Relaxed crystal structures

ZnAl4Se3 (Pmn21), relaxed in r2SCAN+rVV10:
{"group": "Pmn2_1", "cell": {"a": 8.131, "b": 7.029, "c": 6.677}, "sites": [["Zn", "2a", 0, 0.1576, 0], ["Al", "2a", 0, 0.1559, 0.3494], ["Al", "2a", 0, 0.8493, 0.877], ["Al", "4b", 0.2278, 0.3201, 0.88], ["Se", "2a", 0, 0.8108, 0.498], ["Se", "4b", 0.2532, 0.66, -0.0014]]}

Mg4TeSe3 (Pm-3m), relaxed in r2SCAN+rVV10:
{"group": "Pm-3m", "cell": {"a": 5.59}, "sites": [["Te", "1a", 0, 0, 0], ["Se", "3c", 0, 0.5, 0.5], ["Mg", "1b", 0.5, 0.5, 0.5], ["Mg", "3d", 0.5, 0, 0]]}

Mg4TeSe3 (P-3m1), relaxed in r2SCAN+rVV10:
{"group": "P-3m1", "cell": {"a": 3.93, "c": 13.002}, "sites": [["Te", "1a", 0, 0, 0], ["Se", "1b", 0, 0, 0.5], ["Se", "2d", "1/3", "2/3", 0.2583], ["Mg", "2d", "1/3", "2/3", 0.8637], ["Mg", "2d", "1/3", "2/3", 0.6192]]}

Be4TeSe3 (R3m), relaxed in r2SCAN+rVV10:
{"group": "R3m", "cell": {"a": 3.732, "c": 36.544}, "sites": [["Be", "3a", 0, 0, 0], ["Be", "3a", 0, 0, 0.2411], ["Be", "3a", 0, 0, 0.494], ["Be", "3a", 0, 0, 0.7468], ["Te", "3a", 0, 0, 0.3078], ["Se", "3a", 0, 0, 0.0606], ["Se", "3a", 0, 0, 0.5551], ["Se", "3a", 0, 0, 0.8078]]}

Be4PoSe3 (P3m1), relaxed in r2SCAN+rVV10:
{"group": "P3m1", "cell": {"a": 3.766, "c": 12.354}, "sites": [["Be", "1a", 0, 0, 0], ["Po", "1a", 0, 0, 0.2044], ["Be", "1b", "1/3", "2/3", 0.2879], ["Se", "1b", "1/3", "2/3", 0.4672], ["Be", "1a", 0, 0, 0.524], ["Se", "1a", 0, 0, 0.7046], ["Be", "1c", "2/3", "1/3", 0.7622], ["Se", "1c", "2/3", "1/3", 0.9442]]}

Be4PoSe3 (Pmn21), relaxed in r2SCAN+rVV10:
{"group": "Pmn2_1", "cell": {"a": 3.754, "b": 13.033, "c": 6.184}, "sites": [["Po", "2a", 0, 0.0477, 0.385], ["Se", "2a", 0, 0.2238, 0.8931], ["Se", "2a", 0, 0.5389, 0.3947], ["Se", "2a", 0, 0.6989, 0.8948], ["Be", "2a", 0, 0.0604, 0.9921], ["Be", "2a", 0, 0.2279, 0.5305], ["Be", "2a", 0, 0.5386, 0.022], ["Be", "2a", 0, 0.6994, 0.5229]]}

Be4PoSe3 (I-42m), relaxed in r2SCAN+rVV10:
{"group": "I-42m", "cell": {"a": 5.326, "c": 10.626}, "sites": [["Po", "2a", 0, 0, 0], ["Se", "2b", 0, 0, 0.5], ["Se", "4d", 0, 0.5, 0.25], ["Be", "8i", 0.269, 0.269, 0.1321]]}

Be4PoSe3 (Pmm2), relaxed in r2SCAN+rVV10:
{"group": "Pmm2", "cell": {"a": 3.769, "b": 7.547, "c": 5.304}, "sites": [["Po", "1a", 0, 0, 0], ["Se", "1b", 0, 0.5, -0.0014], ["Se", "2h", 0.5, 0.262, 0.4994], ["Be", "1c", 0.5, 0, 0.2932], ["Be", "1d", 0.5, 0.5, 0.2386], ["Be", "2g", 0, 0.272, 0.7353]]}

Be4PoSe3 (Pm), relaxed in r2SCAN+rVV10:
{"group": "Pm", "cell": {"a": 9.208, "b": 3.773, "c": 9.23, "beta": 109.66}, "sites": [["Po", "1a", 0.9905, 0, 0.9945], ["Po", "1b", 0.3861, 0.5, 0.131], ["Se", "1a", 0.7622, 0, 0.2554], ["Se", "1b", 0.1324, 0.5, 0.3869], ["Se", "1a", 0.5094, 0, 0.5127], ["Se", "1b", 0.8736, 0.5, 0.6148], ["Se", "1a", 0.2472, 0, 0.7389], ["Se", "1b", 0.6145, 0.5, 0.871], ["Be", "1b", 0.126, 0.5, 0.1477], ["Be", "1a", 0.5304, 0, 0.2786], ["Be", "1b", 0.8823, 0.5, 0.374], ["Be", "1a", 0.2568, 0, 0.5009], ["Be", "1b", 0.63, 0.5, 0.6306], ["Be", "1a", 0.999, 0, 0.7258], ["Be", "1b", 0.3681, 0.5, 0.8533], ["Be", "1a", 0.7237, 0, -0.0008]]}
